Relaxed structures from a DFT study of WCl6 adsorbed on Si(100)-(2×1), with one H on each dimer atom

They can include metastable forms and reference structures, such as a clean host or a free molecule. Learned potentials proposed many of the starting structures, and made any amorphous part.

A slab (Cl6H24Si56W), relaxed in r2SCAN+rVV10 with the first 32 atoms held:
87
Lattice="10.8715 0 0 0 10.8715 0 0 0 31" pbc="T T F"
H 0.806 0.806 5.006
H 6.239 0.804 5
H 1.912 1.912 5.006
H 7.35 1.914 5
H 3.524 3.524 5.006
H 8.957 3.522 5
H 4.63 4.63 5.006
H 10.068 4.632 5
H 0.804 6.239 5
H 6.242 6.242 5.006
H 7.348 7.348 5.006
H 1.914 7.35 5
H 3.522 8.957 5
H 8.959 8.959 5.006
H 4.632 10.068 5
H 10.066 10.066 5.006
Si 0 0 5.928
Si 5.436 0 5.928
Si 2.718 2.718 5.928
Si 8.154 2.718 5.928
Si 0 5.436 5.928
Si 5.436 5.436 5.928
Si 2.718 8.154 5.928
Si 8.154 8.154 5.928
Si 4.077 1.359 7.287
Si 9.513 1.359 7.287
Si 1.359 4.077 7.287
Si 6.795 4.077 7.287
Si 4.077 6.795 7.287
Si 9.513 6.795 7.287
Si 1.359 9.513 7.287
Si 6.795 9.513 7.287
Si 8.132 0.023 8.644
Si 5.459 2.696 8.644
Si 10.849 2.74 8.644
Si 8.176 5.413 8.644
Si 2.695 5.462 8.645
Si 0.027 8.131 8.645
Si 5.41 8.177 8.645
Si 2.741 10.845 8.645
Si 1.358 1.355 9.918
Si 4.078 4.08 9.918
Si 6.792 6.794 9.918
Si 9.517 9.514 9.918
Si 6.793 1.357 10.082
Si 9.515 4.079 10.083
Si 1.366 6.802 10.089
Si 4.07 9.506 10.089
Si 0.001 -0.001 11.241
Si 2.718 2.718 11.227
Si 5.436 5.436 11.241
Si 8.154 8.154 11.227
Si 8.154 2.718 11.479
Si 0.006 5.441 11.483
Si 2.718 8.154 11.514
Si 5.431 10.866 11.482
Si 9.585 1.287 12.723
Si 3.997 1.433 12.717
Si 1.439 4.003 12.717
Si 6.723 4.149 12.723
Si 9.44 6.875 12.717
Si 6.869 9.433 12.716
Si 4.162 6.71 12.756
Si 1.274 9.597 12.755
Si 0.496 2.229 13.942
Si 4.941 3.207 13.942
Si 7.665 5.931 13.942
Si 8.643 10.376 13.942
Si 2.203 0.537 13.956
Si 3.234 4.898 13.956
Si 5.974 7.638 13.955
Si 10.335 8.669 13.956
H 0.117 2.614 15.333
H 5.32 2.821 15.333
H 8.05 5.552 15.333
H 8.257 10.755 15.333
H 2.598 0.228 15.358
H 2.838 5.207 15.358
H 5.666 8.035 15.358
Cl 2.72 8.152 15.423
H 10.644 8.274 15.359
Cl 1.116 6.532 17.7
Cl 4.366 6.531 17.694
W 2.74 8.158 17.73
Cl 1.113 9.783 17.716
Cl 4.364 9.782 17.662
Cl 2.762 8.164 20.013

A slab (Cl6H24Si56W), relaxed in r2SCAN+rVV10 with the first 32 atoms held:
87
Lattice="10.8715 0 0 0 10.8715 0 0 0 31" pbc="T T F"
H 0.806 0.806 5.006
H 6.239 0.804 5
H 1.912 1.912 5.006
H 7.35 1.914 5
H 3.524 3.524 5.006
H 8.957 3.522 5
H 4.63 4.63 5.006
H 10.068 4.632 5
H 0.804 6.239 5
H 6.242 6.242 5.006
H 7.348 7.348 5.006
H 1.914 7.35 5
H 3.522 8.957 5
H 8.959 8.959 5.006
H 4.632 10.068 5
H 10.066 10.066 5.006
Si 0 0 5.928
Si 5.436 0 5.928
Si 2.718 2.718 5.928
Si 8.154 2.718 5.928
Si 0 5.436 5.928
Si 5.436 5.436 5.928
Si 2.718 8.154 5.928
Si 8.154 8.154 5.928
Si 4.077 1.359 7.287
Si 9.513 1.359 7.287
Si 1.359 4.077 7.287
Si 6.795 4.077 7.287
Si 4.077 6.795 7.287
Si 9.513 6.795 7.287
Si 1.359 9.513 7.287
Si 6.795 9.513 7.287
Si 8.131 0.026 8.645
Si 5.462 2.695 8.645
Si 10.846 2.741 8.645
Si 8.177 5.41 8.645
Si 2.696 5.459 8.644
Si 0.023 8.132 8.644
Si 5.413 8.176 8.644
Si 2.74 10.849 8.644
Si 1.355 1.358 9.918
Si 4.08 4.078 9.918
Si 6.793 6.791 9.918
Si 9.514 9.516 9.918
Si 6.801 1.366 10.089
Si 9.506 4.07 10.089
Si 1.357 6.792 10.083
Si 4.079 9.515 10.082
Si -0.001 0.001 11.241
Si 2.718 2.718 11.227
Si 5.436 5.435 11.241
Si 8.153 8.153 11.227
Si 5.441 0.006 11.483
Si 8.154 2.718 11.514
Si 10.866 5.43 11.483
Si 2.718 8.154 11.479
Si 4.003 1.439 12.717
Si 1.433 3.997 12.717
Si 4.149 6.723 12.723
Si 9.432 6.868 12.717
Si 6.875 9.439 12.717
Si 1.287 9.584 12.723
Si 9.597 1.274 12.755
Si 6.71 4.162 12.755
Si 2.229 0.496 13.942
Si 3.207 4.941 13.942
Si 5.931 7.665 13.942
Si 10.376 8.642 13.942
Si 0.537 2.202 13.956
Si 4.898 3.233 13.956
Si 7.638 5.973 13.956
Si 8.669 10.334 13.956
H 2.614 0.116 15.333
H 2.821 5.319 15.333
H 5.552 8.05 15.333
H 10.755 8.257 15.333
H 0.227 2.598 15.359
Cl 8.15 2.714 15.424
H 5.205 2.837 15.358
H 8.034 5.663 15.358
H 8.273 10.641 15.358
Cl 6.519 1.083 17.674
Cl 9.77 1.082 17.707
W 8.143 2.708 17.732
Cl 6.517 4.334 17.707
Cl 9.768 4.332 17.691
Cl 8.137 2.702 20.015

A slab (Cl6H24Si56W), relaxed in r2SCAN+rVV10 with the first 32 atoms held:
87
Lattice="10.8715 0 0 0 10.8715 0 0 0 31" pbc="T T F"
H 0.806 0.806 5.006
H 6.239 0.804 5
H 1.912 1.912 5.006
H 7.35 1.914 5
H 3.524 3.524 5.006
H 8.957 3.522 5
H 4.63 4.63 5.006
H 10.068 4.632 5
H 0.804 6.239 5
H 6.242 6.242 5.006
H 7.348 7.348 5.006
H 1.914 7.35 5
H 3.522 8.957 5
H 8.959 8.959 5.006
H 4.632 10.068 5
H 10.066 10.066 5.006
Si 0 0 5.928
Si 5.436 0 5.928
Si 2.718 2.718 5.928
Si 8.154 2.718 5.928
Si 0 5.436 5.928
Si 5.436 5.436 5.928
Si 2.718 8.154 5.928
Si 8.154 8.154 5.928
Si 4.077 1.359 7.287
Si 9.513 1.359 7.287
Si 1.359 4.077 7.287
Si 6.795 4.077 7.287
Si 4.077 6.795 7.287
Si 9.513 6.795 7.287
Si 1.359 9.513 7.287
Si 6.795 9.513 7.287
Si 8.132 0.023 8.644
Si 5.459 2.696 8.644
Si 10.849 2.74 8.644
Si 8.176 5.413 8.644
Si 2.695 5.462 8.645
Si 0.027 8.131 8.645
Si 5.41 8.177 8.645
Si 2.741 10.845 8.645
Si 1.358 1.355 9.918
Si 4.078 4.08 9.918
Si 6.792 6.794 9.918
Si 9.517 9.514 9.918
Si 6.793 1.357 10.083
Si 9.515 4.079 10.083
Si 1.366 6.802 10.089
Si 4.07 9.506 10.089
Si 0.001 -0.001 11.241
Si 2.718 2.718 11.227
Si 5.436 5.436 11.241
Si 8.154 8.153 11.227
Si 8.154 2.718 11.479
Si 0.006 5.441 11.483
Si 2.718 8.153 11.514
Si 5.431 10.866 11.483
Si 9.585 1.287 12.723
Si 3.997 1.432 12.717
Si 1.439 4.003 12.717
Si 6.723 4.148 12.723
Si 9.44 6.875 12.717
Si 6.869 9.432 12.717
Si 4.162 6.71 12.756
Si 1.275 9.597 12.755
Si 0.496 2.229 13.942
Si 4.941 3.207 13.942
Si 7.665 5.931 13.942
Si 8.643 10.376 13.942
Si 2.203 0.537 13.956
Si 3.234 4.898 13.956
Si 5.974 7.638 13.956
Si 10.335 8.669 13.956
H 0.117 2.615 15.333
H 5.32 2.821 15.333
H 8.051 5.552 15.333
H 8.257 10.755 15.333
H 2.598 0.228 15.358
H 2.838 5.206 15.358
H 5.666 8.034 15.358
Cl 2.72 8.152 15.422
H 10.644 8.273 15.358
Cl 1.098 6.522 17.679
Cl 4.349 6.521 17.699
W 2.723 8.147 17.73
Cl 1.096 9.773 17.711
Cl 4.347 9.771 17.683
Cl 2.726 8.141 20.013

A slab (Cl6H24Si56W), relaxed in r2SCAN+rVV10 with the first 32 atoms held:
87
Lattice="10.8715 0 0 0 10.8715 0 0 0 31" pbc="T T F"
H 0.806 0.806 5.006
H 6.239 0.804 5
H 1.912 1.912 5.006
H 7.35 1.914 5
H 3.524 3.524 5.006
H 8.957 3.522 5
H 4.63 4.63 5.006
H 10.068 4.632 5
H 0.804 6.239 5
H 6.242 6.242 5.006
H 7.348 7.348 5.006
H 1.914 7.35 5
H 3.522 8.957 5
H 8.959 8.959 5.006
H 4.632 10.068 5
H 10.066 10.066 5.006
Si 0 0 5.928
Si 5.436 0 5.928
Si 2.718 2.718 5.928
Si 8.154 2.718 5.928
Si 0 5.436 5.928
Si 5.436 5.436 5.928
Si 2.718 8.154 5.928
Si 8.154 8.154 5.928
Si 4.077 1.359 7.287
Si 9.513 1.359 7.287
Si 1.359 4.077 7.287
Si 6.795 4.077 7.287
Si 4.077 6.795 7.287
Si 9.513 6.795 7.287
Si 1.359 9.513 7.287
Si 6.795 9.513 7.287
Si 8.132 0.021 8.643
Si 5.461 2.698 8.644
Si 10.845 2.743 8.643
Si 8.177 5.412 8.646
Si 2.698 5.459 8.642
Si 0.025 8.127 8.643
Si 5.412 8.176 8.644
Si 2.739 10.849 8.644
Si 1.355 1.363 9.915
Si 4.075 4.075 9.922
Si 6.793 6.793 9.922
Si 9.518 9.512 9.916
Si 6.802 1.365 10.078
Si 9.514 4.081 10.088
Si 1.36 6.787 10.081
Si 4.074 9.51 10.082
Si 10.867 0.007 11.233
Si 2.706 2.724 11.233
Si 5.425 5.446 11.246
Si 8.149 8.157 11.233
Si 5.435 0.012 11.464
Si 8.166 2.714 11.491
Si 0.013 5.424 11.491
Si 2.709 8.147 11.481
Si 9.598 1.286 12.743
Si 3.999 1.436 12.7
Si 6.697 4.113 12.734
Si 4.13 6.716 12.743
Si 9.478 6.88 12.73
Si 6.867 9.462 12.706
Si 1.278 9.587 12.712
Si 1.437 3.994 12.753
Si 7.576 6.016 13.77
Si 2.231 0.487 13.925
Si 5.896 7.713 13.939
Si 8.65 10.373 13.948
Si 0.532 2.185 13.965
Si 4.904 3.203 13.966
Si 3.22 4.922 13.98
Si 10.363 8.686 13.957
H 8.096 5.604 15.21
H 2.623 0.101 15.313
H 5.271 2.739 15.329
H 5.588 8.091 15.343
H 10.762 8.329 15.345
H 8.26 10.735 15.341
H 0.202 2.495 15.381
H 2.845 5.301 15.371
Cl 10.394 5.312 15.51
Cl 8.225 2.99 15.996
Cl 6.051 5.32 16.455
W 8.44 5.05 16.956
Cl 8.486 7.309 17.22
Cl 10.238 4.567 18.338
Cl 7.379 4.522 18.941
